Relaxed structures from a DFT study of Mo(CO)6 adsorbed on a free monolayer of WSe2

They can include metastable forms and reference structures, such as a clean host or a free molecule. Learned potentials proposed many of the starting structures, and made any amorphous part.

A slab (C6MoO6Se32W16), relaxed in r2SCAN+rVV10 with the first atom held:
61
Lattice="13.1999 0 0 -6.5999 11.4314 0 0 0 24" pbc="T T F"
Se 1.65 0.953 5
Se 4.952 0.953 5
Se 8.252 0.953 5.002
Se 11.551 0.953 5.003
Se -0.001 3.811 5.002
Se 3.302 3.811 4.999
Se 6.602 3.811 5
Se 9.904 3.811 5.003
Se -1.648 6.669 5.008
Se 1.65 6.671 5.002
Se 4.952 6.67 5.002
Se 8.253 6.671 5.003
Se -3.299 9.525 5.003
Se 0.002 9.525 5.003
Se 3.302 9.527 5.003
Se 6.601 9.527 5.003
W 0.001 1.906 6.666
W 3.301 1.906 6.664
W 6.601 1.906 6.665
W 9.902 1.906 6.667
W -1.648 4.763 6.671
W 1.652 4.763 6.663
W 4.952 4.764 6.664
W 8.251 4.763 6.664
W -3.299 7.622 6.671
W 0.002 7.622 6.671
W 3.302 7.622 6.667
W 6.602 7.622 6.667
W -4.949 10.48 6.666
W -1.648 10.48 6.664
W 1.652 10.479 6.667
W 4.951 10.479 6.669
Se 1.652 0.954 8.33
Se 4.951 0.954 8.329
Se 8.251 0.954 8.331
Se 11.552 0.954 8.333
Se 0.007 3.811 8.33
Se 3.302 3.811 8.328
Se 6.601 3.811 8.329
Se 9.897 3.811 8.331
Se -1.648 6.669 8.339
Se 1.654 6.665 8.33
Se 4.952 6.668 8.331
Se 8.249 6.666 8.331
Se -3.297 9.531 8.331
Se 0 9.531 8.331
Se 3.301 9.526 8.333
Se 6.602 9.527 8.333
O -1.615 3.975 11.392
O -3.916 7.972 11.395
O 0.699 7.982 11.391
C -1.61 4.941 12
C -3.079 7.49 12.003
C -0.136 7.495 11.999
Mo -1.605 6.641 13.156
C -0.153 5.803 14.344
C -1.602 8.312 14.349
C -3.049 5.803 14.351
O 0.65 5.339 15.008
O 9.35 5.339 15.02
O -1.601 9.238 15.016

A slab (C6MoO6Se32W16), relaxed in r2SCAN+rVV10 with the first atom held:
61
Lattice="13.1999 0 0 -6.5999 11.4314 0 0 0 24" pbc="T T F"
Se 1.65 0.953 5
Se 4.95 0.953 5.001
Se 8.25 0.952 5.002
Se 11.551 0.952 5.003
Se 0 3.812 5.003
Se 3.3 3.811 5.004
Se 6.599 3.812 5.004
Se 9.899 3.81 5.004
Se -1.65 6.668 5.001
Se 1.652 6.668 5.004
Se 4.95 6.668 5.005
Se 8.25 6.667 5.004
Se -3.299 9.525 5.001
Se 0.001 9.527 5.002
Se 3.301 9.526 5.004
Se 6.599 9.524 5.003
W 0.002 1.906 6.666
W 3.3 1.905 6.666
W 6.6 1.905 6.666
W 9.9 1.903 6.667
W -1.651 4.764 6.667
W 1.65 4.764 6.669
W 4.949 4.763 6.669
W 8.25 4.763 6.669
W -3.299 7.621 6.667
W 0.001 7.621 6.666
W 3.301 7.622 6.669
W 6.601 7.62 6.669
W -4.95 10.478 6.664
W -1.65 10.479 6.666
W 1.651 10.479 6.667
W 4.951 10.478 6.668
Se 1.652 0.949 8.328
Se 4.95 0.952 8.331
Se 8.248 0.953 8.331
Se 11.555 0.954 8.331
Se -0.003 3.813 8.332
Se 3.299 3.809 8.334
Se 6.6 3.809 8.333
Se 9.899 3.807 8.332
Se -1.648 6.671 8.33
Se 1.649 6.669 8.333
Se 4.95 6.668 8.334
Se 8.252 6.668 8.334
Se -3.3 9.526 8.33
Se 0 9.526 8.331
Se 3.3 9.528 8.334
Se 6.602 9.527 8.332
O 9.919 0.746 11.415
O 1.078 2.417 11.395
O -2.531 5.326 11.423
C 10.543 1.497 12.005
C 0.115 2.556 11.992
C -2.18 4.414 12.013
Mo -1.565 2.813 13.148
C 12.238 1.242 14.325
C -0.498 4.101 14.339
C 9.994 3.074 14.355
O 12.573 0.373 14.983
O 9.085 3.218 15.031
O 0.094 4.815 15.004

A slab (C6MoO6Se32W16), relaxed in r2SCAN+rVV10 with the first atom held:
61
Lattice="13.1999 0 0 -6.5999 11.4314 0 0 0 24" pbc="T T F"
Se 1.65 0.953 5
Se 4.948 0.954 5.003
Se 8.247 0.954 5.001
Se 11.548 0.954 4.999
Se -0.001 3.813 4.999
Se 3.3 3.811 4.999
Se 6.599 3.812 5
Se 9.899 3.814 4.999
Se -1.651 6.67 5.003
Se 1.649 6.673 5.001
Se 4.948 6.672 5
Se 8.25 6.671 5
Se -3.3 9.527 5.002
Se -0.001 9.528 5.004
Se 3.299 9.53 5.003
Se 6.598 9.528 5
W -0.001 1.907 6.661
W 3.298 1.908 6.666
W 6.598 1.907 6.666
W 9.897 1.909 6.662
W -1.651 4.764 6.666
W 1.651 4.766 6.662
W 4.949 4.766 6.663
W 8.248 4.765 6.663
W -3.3 7.622 6.667
W -0.001 7.623 6.668
W 3.299 7.624 6.666
W 6.599 7.623 6.664
W -4.952 10.479 6.664
W -1.652 10.481 6.668
W 1.649 10.481 6.668
W 4.949 10.482 6.667
Se 1.645 0.952 8.328
Se 4.947 0.956 8.333
Se 8.249 0.956 8.33
Se 11.547 0.96 8.326
Se 0.004 3.811 8.325
Se 3.3 3.816 8.327
Se 6.598 3.814 8.329
Se 9.896 3.812 8.328
Se -1.651 6.668 8.333
Se 1.65 6.669 8.33
Se 4.95 6.67 8.329
Se 8.248 6.669 8.33
Se -3.302 9.528 8.331
Se -0.001 9.528 8.332
Se 3.301 9.529 8.333
Se 6.6 9.526 8.329
O 2.686 2.305 11.411
O -1.606 4.114 11.386
O 5.608 10.923 11.415
C 12.572 0.4 12.003
C 1.716 2.195 12.003
C -1.016 3.339 11.982
Mo 0.016 1.988 13.141
C 11.549 1.781 14.321
C 0.644 3.538 14.331
C 1.023 0.673 14.353
O 10.626 1.67 14.983
O 0.989 4.394 15.002
O -5.018 11.377 15.032

A slab (C6MoO6Se32W16), relaxed in r2SCAN+rVV10 with the first atom held:
61
Lattice="13.1999 0 0 -6.5999 11.4314 0 0 0 24" pbc="T T F"
Se 1.65 0.953 5
Se 4.95 0.952 4.998
Se 8.251 0.951 4.998
Se 11.551 0.953 4.999
Se 0.002 3.811 4.999
Se 3.3 3.811 4.998
Se 6.601 3.811 4.995
Se 9.901 3.811 4.996
Se -1.647 6.67 4.998
Se 1.651 6.669 5.002
Se 4.949 6.67 4.998
Se 8.251 6.669 4.996
Se -3.299 9.528 4.999
Se 0.001 9.527 5.002
Se 3.301 9.527 5.002
Se 6.6 9.528 4.999
W 0 1.906 6.664
W 3.302 1.906 6.663
W 6.602 1.907 6.66
W 9.9 1.906 6.661
W -1.65 4.764 6.662
W 1.651 4.763 6.665
W 4.952 4.764 6.66
W 8.251 4.764 6.66
W -3.299 7.621 6.661
W 0.001 7.622 6.666
W 3.301 7.622 6.666
W 6.601 7.621 6.661
W -4.949 10.479 6.664
W -1.65 10.48 6.665
W 1.651 10.479 6.666
W 4.951 10.48 6.665
Se 1.651 0.953 8.331
Se 4.953 0.957 8.325
Se 8.251 0.955 8.327
Se 11.548 0.956 8.327
Se -0.002 3.812 8.327
Se 3.305 3.812 8.325
Se 6.601 3.811 8.325
Se 9.9 3.811 8.326
Se -1.651 6.668 8.328
Se 1.651 6.668 8.331
Se 4.952 6.668 8.327
Se 8.251 6.668 8.326
Se -3.3 9.524 8.327
Se 0 9.528 8.331
Se 3.302 9.527 8.331
Se 6.602 9.523 8.327
O 1.698 3.635 11.383
O -2.578 11.06 11.379
O 6.01 11.07 11.403
C 0.249 0.121 12.008
C 3.191 0.118 11.99
C 1.712 2.67 11.993
Mo 1.729 0.974 13.153
C 3.188 1.816 14.327
C -4.858 10.734 14.347
C 0.289 1.814 14.353
O -0.508 2.281 15.022
O 3.997 2.283 14.983
O -4.849 9.807 15.013
